Relaxed surfaces of DyAsO4 (I41/amd)

Miller indices refer to the conventional cell with roughly a = 7.1 Å, c = 6.3 Å. A slab's termination, or an adsorbate's site, needn't be the most stable one. Unless it was free, the lattice is the bulk crystal's, which may come from another functional.

A (100) slab (6 As, 6 Dy and 24 O atoms), relaxed in r2SCAN:
36
Lattice="6.2849 0 0 0 7.0585 0 0 0 24.9615" pbc="T T F"
O 0.387 1.765 7.688
O 5.898 5.294 7.688
O 4.346 0.506 8.855
As 5.5 1.765 8.864
O 4.346 3.023 8.855
O 1.939 4.035 8.855
As 0.785 5.294 8.864
O 1.939 6.552 8.855
Dy 2.283 1.765 9.019
Dy 4.002 5.294 9.019
O 0.227 1.765 10.252
O 6.058 5.294 10.252
O 2.797 1.765 11.205
O 3.487 5.294 11.205
O 4.992 0.476 12.481
Dy 0.742 1.765 12.481
As 3.906 1.765 12.481
O 4.992 3.053 12.481
O 1.293 4.005 12.481
As 2.379 5.294 12.481
Dy 5.543 5.294 12.481
O 1.293 6.582 12.481
O 2.797 1.765 13.756
O 3.487 5.294 13.756
O 0.227 1.765 14.71
O 6.058 5.294 14.71
Dy 2.283 1.765 15.943
Dy 4.002 5.294 15.943
O 4.346 0.506 16.107
As 5.5 1.765 16.098
O 4.346 3.023 16.107
O 1.939 4.035 16.107
As 0.785 5.294 16.098
O 1.939 6.552 16.107
O 0.387 1.765 17.273
O 5.898 5.294 17.273

A (310) slab (10 As, 10 Dy and 40 O atoms), relaxed in r2SCAN:
60
Lattice="6.2849 0 0 -3.1424 11.1604 0 0 0 27.8159" pbc="T T F"
O 3.667 6.986 7.7
O 1.157 8.303 8.351
O 2.823 3.449 8.803
As 2.407 7.262 8.778
Dy -0.734 7.162 8.999
O 1.363 5.952 9.221
O -1.139 5.029 9.507
O 3.535 0.115 9.94
As 3.977 3.844 9.923
Dy 0.927 3.9 10.068
O 3.43 7.714 10.101
O 5.129 2.656 10.315
O 1.221 1.702 10.628
As 2.367 0.516 11.049
O -0.303 7.937 11.037
Dy 5.435 0.576 11.192
O 2.971 4.285 11.239
O -1.933 10.48 11.428
O 1.878 9.588 11.874
O 0.368 4.612 12.132
Dy 3.92 8.373 12.215
As 0.791 8.362 12.256
O 3.37 0.983 12.356
O 1.889 7.144 12.654
O 4.455 6.232 12.93
O -0.353 1.276 13.26
As -0.747 5.011 13.34
Dy 2.419 5.021 13.345
O -0.322 8.778 13.449
O 4.449 3.793 13.757
O 1.835 2.903 14.059
O 3.464 9.079 14.367
As 0.747 1.685 14.476
Dy 3.866 1.675 14.471
O 0.353 5.42 14.556
O 1.83 0.464 14.886
O 1.254 10.713 15.161
O 2.915 5.714 15.46
Dy -0.778 9.484 15.601
As 2.351 9.495 15.56
O -0.368 2.085 15.684
O 1.264 8.269 15.941
O -1.21 7.377 16.388
O 3.314 2.412 16.577
Dy 0.85 6.12 16.624
As 3.918 6.18 16.767
O 3.446 9.92 16.779
O -1.221 4.994 17.188
O 1.156 4.04 17.5
Dy 5.358 2.796 17.748
O -0.287 10.143 17.715
As 2.308 2.852 17.892
O 2.75 6.582 17.876
O 1.139 1.667 18.308
O 4.922 0.744 18.595
Dy -2.409 10.695 18.816
O 3.462 3.247 19.013
As 0.736 10.594 19.038
O 1.985 9.554 19.465
O -0.525 10.871 20.116

A (110) slab (6 As, 6 Dy and 24 O atoms), relaxed in r2SCAN:
36
Lattice="5.898 0 0 -2.5494 5.3185 0 0 0 29.6301" pbc="T T F"
O 0.671 0.125 7.619
O 3.952 2.534 7.619
As -1.912 3.989 8.461
Dy 2.312 1.33 8.687
O 2.589 3.644 9.425
O -0.515 4.334 9.425
O 3.893 0.901 10.194
O 0.731 1.759 10.194
As -0.637 1.33 11.089
Dy 1.037 3.989 11.054
O -0.815 2.74 11.986
O 2.889 5.238 11.986
O 2.135 2.74 12.654
O -0.061 5.238 12.654
As 2.312 1.33 13.563
Dy -1.912 3.989 13.57
O 0.96 0.887 14.471
O 3.663 1.773 14.471
O -0.314 3.546 15.159
O 2.388 4.432 15.159
Dy -0.637 1.33 16.06
As 1.037 3.989 16.067
O 3.409 0.081 16.976
O 1.214 2.578 16.976
O 0.46 0.081 17.644
O 4.163 2.579 17.644
As -1.912 3.989 18.541
Dy 2.312 1.33 18.576
O 2.618 3.56 19.437
O -0.544 4.418 19.437
O 3.863 0.985 20.205
O 0.76 1.674 20.205
Dy 1.037 3.989 20.943
As -0.637 1.33 21.169
O -0.603 2.784 22.011
O 2.677 5.193 22.011

A (100) slab (10 As, 10 Dy and 40 O atoms), relaxed in r2SCAN with the first 16 atoms held:
60
Lattice="6.2849 0 0 0 7.0585 0 0 0 32.02" pbc="T T F"
O 2.831 1.765 13.762
O 3.454 5.294 13.762
O 0.311 1.765 14.728
O 5.974 5.294 14.728
O 4.402 0.483 16.01
Dy 2.357 1.765 16.01
As 5.499 1.765 16.01
O 4.402 3.046 16.01
O 1.883 4.012 16.01
As 0.786 5.294 16.01
Dy 3.928 5.294 16.01
O 1.883 6.575 16.01
O 0.311 1.765 17.292
O 5.974 5.294 17.292
O 2.831 1.765 18.258
O 3.454 5.294 18.258
O 0.388 1.765 7.686
O 5.896 5.294 7.686
O 4.348 0.506 8.855
As 5.503 1.765 8.863
O 4.348 3.023 8.855
O 1.937 4.036 8.855
As 0.782 5.294 8.863
O 1.937 6.552 8.855
Dy 2.285 1.765 9.017
Dy 4 5.294 9.017
O 0.234 1.765 10.249
O 6.051 5.294 10.249
O 2.81 1.765 11.204
O 3.475 5.294 11.204
O 5.012 0.479 12.481
Dy 0.766 1.765 12.473
As 3.921 1.765 12.481
O 5.012 3.05 12.481
O 1.273 4.009 12.481
As 2.364 5.294 12.481
Dy 5.519 5.294 12.473
O 1.273 6.579 12.481
O 5.012 0.479 19.539
Dy 0.766 1.765 19.547
As 3.921 1.765 19.539
O 5.012 3.05 19.539
O 1.273 4.009 19.539
As 2.364 5.294 19.539
Dy 5.519 5.294 19.547
O 1.273 6.579 19.539
O 2.81 1.765 20.816
O 3.475 5.294 20.816
O 0.234 1.765 21.771
O 6.051 5.294 21.771
Dy 2.285 1.765 23.003
Dy 4 5.294 23.003
O 4.348 0.506 23.165
As 5.503 1.765 23.157
O 4.348 3.023 23.165
O 1.937 4.036 23.165
As 0.782 5.294 23.157
O 1.937 6.552 23.165
O 0.388 1.765 24.334
O 5.896 5.294 24.334
